Computed properties of Na3LiSr2O4 (Cm)

Na3LiSr2O4 was built from Na2SrO2 (P-3m1; itself a constructed crystal) by replacing 25% of the Na by Li in an ordered pattern.

Our DFT code relaxed the cell in PBEsol, with our DFT code's soft PAW datasets, plane waves to 420 eV, Gaussian smearing of 0.02 eV. That geometry also served for the hybrid HSE06 (our DFT code). A copy was also relaxed with the machine-learned potential SevenNet-0.

Computing times, on virtual CPUs of a shared AMD EPYC server
Method | k-points | One run
PBEsol (our DFT code) | 7×7×7 | 66 s on 1 CPU
r2SCAN (our DFT code) | 7×7×7 | 62 s on 1 CPU
mTASK (VASP) | 7×7×7 | not given
B3PW91 (VASP) | 4×4×4 | not given
HSE06 (our DFT code) | 4×4×4 | 75 s on 1 CPU
HSE06+BSE (VASP) | 6×6×6 | not given
SevenNet-0 | n/a | under 1 s on 1 CPU
One run is the wall time to compute the 10-atom cell from scratch, at fixed geometry with those k-points, plus any analysis of its bands, orbitals and charges, which differs between methods. The time of a method with +BSE in its name includes its semilocal bands and screening, but not the run whose gap it borrows.

The crystal is monoclinic (Cm). Its primitive cell in extended XYZ format, in Å:
10
Lattice="-1.8185 3.1497 0 -5.4779 -3.1627 -0.0152 1.8421 3.1633 6.2973" pbc="T T T"
O -0.001 2.099 5.008
O -3.606 2.118 4.832
O -5.572 0.983 1.549
O -1.694 1.122 1.521
Li -0.054 2.068 2.009
Na -3.616 2.112 2.376
Na -5.563 0.988 3.892
Na -1.714 1.11 3.937
Sr -3.632 0.003 6.233
Sr -3.648 -0.007 0.045

Band gap (eV): PBEsol gives 2.81, HSE06 gives 4.37
Formation energy (eV/atom): PBEsol gives −1.903, SevenNet-0 gives −1.891
Volume per atom (Å³): PBEsol gives 14.47, SevenNet-0 gives 15.14
Mean static permittivity: PBEsol gives 12.6

In PBEsol the gap is direct in this ordered cell; the valence edge is mainly O p; the conduction edge is mainly Na s, O s and Sr s. mTASK in the program VASP disagrees on the band gap, giving 6.18 eV. Excitons were added by the Bethe-Salpeter equation (HSE06+BSE, in VASP), on PBEsol bands moved rigidly to the gap of HSE06. The equation's k-mesh and limited bands can put its refractive index 5% off, or 10% near the absorption edge. HSE06's gap is often 1 to 3 eV too narrow in a wide-gap crystal, and about 1 eV in a thin film, which puts the excitons too low by as much, and an index up to 15% too high. In HSE06+BSE, the mean refractive index at 589 nm is 1.95.

At 0 K, PBEsol finds no imaginary vibration at the zone centre. Its PBEsol energy of mixing from Na2SrO2 and Li2SrO2 in the P-3m1 structure is +20 meV/atom.